Relaxed surfaces of Li2Sm2Si3 (Cmcm)

Miller indices refer to the conventional cell with roughly a = 4.4 Å, b = 18.5 Å, c = 6.7 Å. A slab's termination, or an adsorbate's site, needn't be the most stable one. Unless it was free, the lattice is the bulk crystal's, which may come from another functional.

A (010) slab (16 Li, 24 Si and 16 Sm atoms), relaxed in r2SCAN with the first 28 atoms held:
56
Lattice="8.0398 0 0 3.3276 7.3188 0 0 0 33.7744" pbc="T T F"
Si 0.425 0.273 12.934
Si 2.417 1.556 12.934
Si 6.108 3.933 12.934
Si 8.101 5.216 12.934
Sm 5.441 0.915 13.039
Sm 3.085 4.574 13.039
Sm 8.283 2.745 14.956
Sm 5.927 6.404 14.956
Si 3.266 2.103 15.061
Si 5.259 3.386 15.061
Si 8.95 5.762 15.061
Si 10.943 7.045 15.061
Sm 5.441 0.915 16.887
Sm 3.085 4.574 16.887
Li 0.343 0.221 17.464
Li 2.499 1.609 17.464
Li 6.026 3.88 17.464
Li 8.183 5.269 17.464
Si 8.283 2.745 18.023
Si 5.927 6.404 18.023
Si 4.263 2.745 19.129
Si 9.946 6.404 19.129
Li 4.362 0.221 19.688
Li 6.519 1.609 19.688
Li 2.006 3.88 19.688
Li 4.163 5.269 19.688
Sm 1.421 0.915 20.265
Sm 7.105 4.574 20.265
Sm 9.946 6.404 8.115
Li 3.57 0.11 8.235
Li 6.948 2.285 8.235
Li 1.577 3.204 8.235
Li 4.956 5.379 8.235
Si 1.11 0.715 8.854
Si 7.415 4.774 8.854
Si 5.468 0.873 10.021
Si 3.058 4.616 10.021
Li 3.175 2.044 10.322
Li 5.35 3.445 10.322
Li 8.908 5.735 10.714
Li 10.985 7.073 10.714
Sm 8.283 2.745 11.057
Sm 5.927 6.404 11.057
Si 7.287 2.084 22.104
Si 9.278 3.405 22.104
Si 4.913 5.771 22.104
Si 6.94 7.037 22.104
Sm 9.946 6.404 22.168
Sm 4.263 2.745 22.266
Sm 1.396 0.899 23.976
Sm 7.129 4.59 23.976
Si 4.423 0.269 24.283
Si 6.45 1.574 24.283
Si 2.076 3.915 24.283
Si 4.103 5.22 24.283
Sm 9.946 6.404 25.743

A (010) slab (8 Li, 12 Si and 8 Sm atoms), relaxed in r2SCAN with the first 13 atoms held:
28
Lattice="4.3523 0 0 0 6.7599 0 0 0 31.9484" pbc="T T F"
Si 0 0.505 12.934
Si 0 2.875 12.934
Sm 2.176 5.07 13.039
Sm 2.176 1.69 14.956
Si 0 3.885 15.061
Si 0 6.255 15.061
Sm 2.176 5.07 16.887
Li 0 0.407 17.464
Li 0 2.972 17.464
Si 2.176 1.69 18.023
Si 0 5.07 19.129
Li 2.176 3.787 19.688
Li 2.176 6.352 19.688
Sm 0 5.07 7.961
Li 2.176 0.452 8.252
Li 2.176 2.928 8.252
Si 0 1.69 8.786
Si 2.176 5.07 9.904
Li 0 3.758 10.578
Li 0 6.382 10.578
Sm 2.176 1.69 11.083
Sm 0 1.69 20.25
Si 2.176 0.501 22.113
Si 2.176 2.879 22.113
Sm 0 5.07 22.301
Sm 0 1.69 24.058
Si 2.176 3.886 24.265
Si 2.176 6.254 24.265

A (001) slab (8 Li, 12 Si and 8 Sm atoms), relaxed in r2SCAN:
28
Lattice="4.3523 0 0 -2.1761 9.1572 0 0 0 28.1648" pbc="T T F"
Li 0 3.205 7.451
Si 2.176 8.546 7.834
Sm 0 6.436 8.723
Si 2.176 4.098 8.814
Sm 2.176 1.03 9.073
Si 2.176 8.12 10.141
Li 0 3.55 10.185
Li 2.176 5.668 10.981
Si 0 1.059 11.23
Sm 2.176 2.904 12.417
Si 0 5.109 12.41
Sm 0 8.188 12.378
Si 0 1.068 13.593
Li 2.176 5.726 13.612
Li 0 3.431 14.553
Si 2.176 8.09 14.571
Sm 0 6.253 15.747
Sm 2.176 0.969 15.787
Si 2.176 4.049 15.754
Si 2.176 8.098 16.934
Li 0 3.489 17.183
Si 0 1.037 18.024
Li 2.176 5.607 17.98
Sm 0 8.127 19.092
Sm 2.176 2.721 19.442
Si 0 5.059 19.351
Si 0 0.612 20.33
Li 2.176 5.952 20.713

A (112) slab (16 Li, 24 Si and 16 Sm atoms), relaxed in r2SCAN with the first 28 atoms held:
56
Lattice="9.4122 0 0 -2.0125 10.8358 0 0 0 25.0216" pbc="T T F"
Li 5.033 2.937 10.372
Si 3.986 5.291 10.609
Si 6.365 8.85 10.642
Sm 6.098 0.078 10.773
Si 0.029 3.817 10.949
Li 4.027 7.847 11.008
Sm 6.97 5.845 11.052
Sm 0.43 0.774 11.328
Si 7.371 2.802 11.431
Li 1.36 9.608 11.372
Sm 1.302 6.54 11.607
Si -0.977 8.604 11.738
Si 3.414 1.328 11.771
Li 2.366 3.682 12.008
Li 4.027 6.247 13.013
Si 7.371 1.324 13.283
Si 2.98 8.6 13.251
Sm 5.091 3.388 13.415
Si -0.977 7.126 13.59
Li 5.033 0.32 13.65
Sm 5.964 9.154 13.693
Li 2.366 2.081 14.013
Sm -0.577 4.083 13.97
Si 6.365 6.111 14.073
Sm 0.296 9.85 14.248
Si 0.029 1.078 14.38
Si 2.408 4.637 14.412
Li 1.36 6.991 14.65
Li 3.798 10.532 7.557
Si 7.419 5.842 8.026
Si 5.064 1.986 8.171
Si 0.877 0.663 8.318
Li 5.262 4.469 8.313
Sm 5.151 7.609 8.322
Sm 7.924 2.598 8.465
Li 2.286 6.306 8.671
Si 6.353 10.292 8.712
Sm -0.55 8.385 8.767
Li 3.368 0.224 9.02
Sm 2.352 3.057 9.07
Si -0.001 5.271 9.051
Si 2.479 8.74 9.161
Si 3.915 1.188 15.861
Si 6.394 4.657 15.971
Sm 4.041 6.871 15.952
Li 3.026 9.704 16.001
Sm 6.944 1.543 16.255
Si 7.44 10.471 16.31
Li 4.108 3.622 16.35
Sm 7.882 7.33 16.557
Sm 1.242 2.319 16.699
Li 1.131 5.459 16.709
Si 5.516 9.265 16.703
Si 1.329 7.942 16.851
Si 8.386 4.086 16.995
Li 0.583 10.231 17.465

A (111) slab (12 Li, 18 Si and 12 Sm atoms), relaxed in r2SCAN:
42
Lattice="8.0398 0 0 1.178 9.3382 0 0 0 25.5636" pbc="T T F"
Li 7.504 4.204 7.678
Si 7.689 1.633 8.05
Li 3.038 6.551 8.105
Sm 6.428 7.281 8.067
Sm 4.928 1.918 8.659
Si 1.761 1.688 9.031
Si 5.146 4.891 9.035
Si 4.005 8.911 9.114
Si 0.771 6.021 9.243
Li 2.626 4.122 9.689
Sm 8.95 8.884 10.044
Si 5.916 8.727 10.539
Sm 7.782 3.402 10.639
Li 6.693 6.284 10.75
Sm 3.742 6.677 11.236
Li 4.835 3.831 11.43
Si 5.592 1.362 11.512
Li 0.831 5.988 11.887
Sm 2.587 1.115 12.002
Si 2.569 4.155 12.551
Si 7.607 1.103 12.717
Si 1.61 8.235 12.846
Si 6.649 5.183 13.012
Sm 6.631 8.224 13.562
Li 8.387 3.351 13.677
Li 4.383 5.507 14.133
Si 3.626 7.976 14.051
Sm 5.476 2.661 14.328
Li 2.525 3.055 14.813
Sm 1.435 5.936 14.925
Si 3.302 0.611 15.024
Sm 0.268 0.454 15.52
Li 6.592 5.216 15.875
Si 8.447 3.317 16.32
Si 5.212 0.428 16.45
Si 4.072 4.447 16.529
Si 7.457 7.65 16.533
Sm 4.29 7.42 16.905
Sm 2.79 2.058 17.497
Li 6.179 2.787 17.459
Si 1.529 7.706 17.514
Li 1.714 5.134 17.885

A (021) slab (8 Li, 12 Si and 8 Sm atoms), relaxed in r2SCAN:
28
Lattice="4.3523 0 0 -2.1761 11.382 0 0 0 25.6717" pbc="T T F"
Li 0 2.826 7.6
Li 2.176 6.368 7.83
Si 2.176 9.087 8.241
Sm 0 11.061 8.31
Si 0 5.141 8.646
Si 0 1.16 9.818
Sm 2.176 3.615 9.899
Sm 0 7.769 10.039
Si 2.176 10.193 10.318
Li 0 5.017 11.372
Si 2.176 6.204 11.693
Si 0 2.551 11.784
Sm 2.176 0.208 12.024
Li 2.176 8.668 12.452
Li 0 6.728 13.219
Sm 2.176 3.807 13.647
Si 0 1.464 13.888
Si 0 9.192 13.979
Li 2.176 10.38 14.3
Si 0 5.203 15.353
Sm 2.176 7.628 15.633
Sm 2.176 0.399 15.773
Si 0 2.854 15.854
Si 2.176 10.255 17.026
Sm 2.176 4.336 17.361
Si 0 6.31 17.43
Li 0 9.029 17.842
Li 0 1.189 18.072

A (011) slab (16 Li, 24 Si and 16 Sm atoms), relaxed in r2SCAN:
56
Lattice="4.3523 0 0 0 19.5221 0 0 0 28.149" pbc="T T F"
Li 0 11.721 7.485
Sm 2.176 14.595 8.251
Li 0 19.186 8.321
Si 0 16.584 8.354
Sm 0 3.003 8.911
Si 2.176 11.681 8.98
Si 2.176 5.016 9.257
Si 2.176 7.334 9.393
Si 2.176 0.942 9.512
Sm 0 9.442 9.803
Li 0 12.592 10.084
Si 0 15.194 10.217
Sm 2.176 17.48 10.501
Li 0 0.677 10.849
Li 2.176 3.17 10.962
Sm 0 5.914 11.182
Si 2.176 8.226 11.602
Li 2.176 10.816 11.569
Sm 2.176 13.878 11.943
Si 0 3.023 12.277
Si 0 16.016 12.418
Si 0 18.342 12.599
Si 0 11.781 12.664
Sm 2.176 0.948 13.043
Li 2.176 4.041 13.31
Si 2.176 6.629 13.333
Sm 0 8.904 13.71
Li 2.176 11.666 14.039
Li 0 14.106 14.11
Sm 2.176 16.868 14.439
Li 0 2.209 14.839
Si 0 19.143 14.816
Sm 0 5.302 15.106
Si 2.176 7.43 15.55
Si 2.176 13.992 15.485
Si 2.176 9.757 15.731
Si 2.176 3.227 15.872
Sm 0 11.894 16.206
Si 0 17.546 16.547
Li 0 14.956 16.58
Sm 2.176 0.336 16.967
Li 0 3.08 17.187
Li 2.176 5.573 17.3
Sm 0 8.292 17.648
Si 2.176 10.578 17.932
Li 2.176 13.18 18.065
Sm 2.176 16.33 18.346
Si 0 5.308 18.637
Si 0 18.438 18.756
Si 0 1.234 18.892
Sm 2.176 3.247 19.238
Si 0 14.091 19.169
Li 2.176 6.587 19.828
Si 2.176 9.188 19.795
Sm 0 11.177 19.898
Li 2.176 14.051 20.664
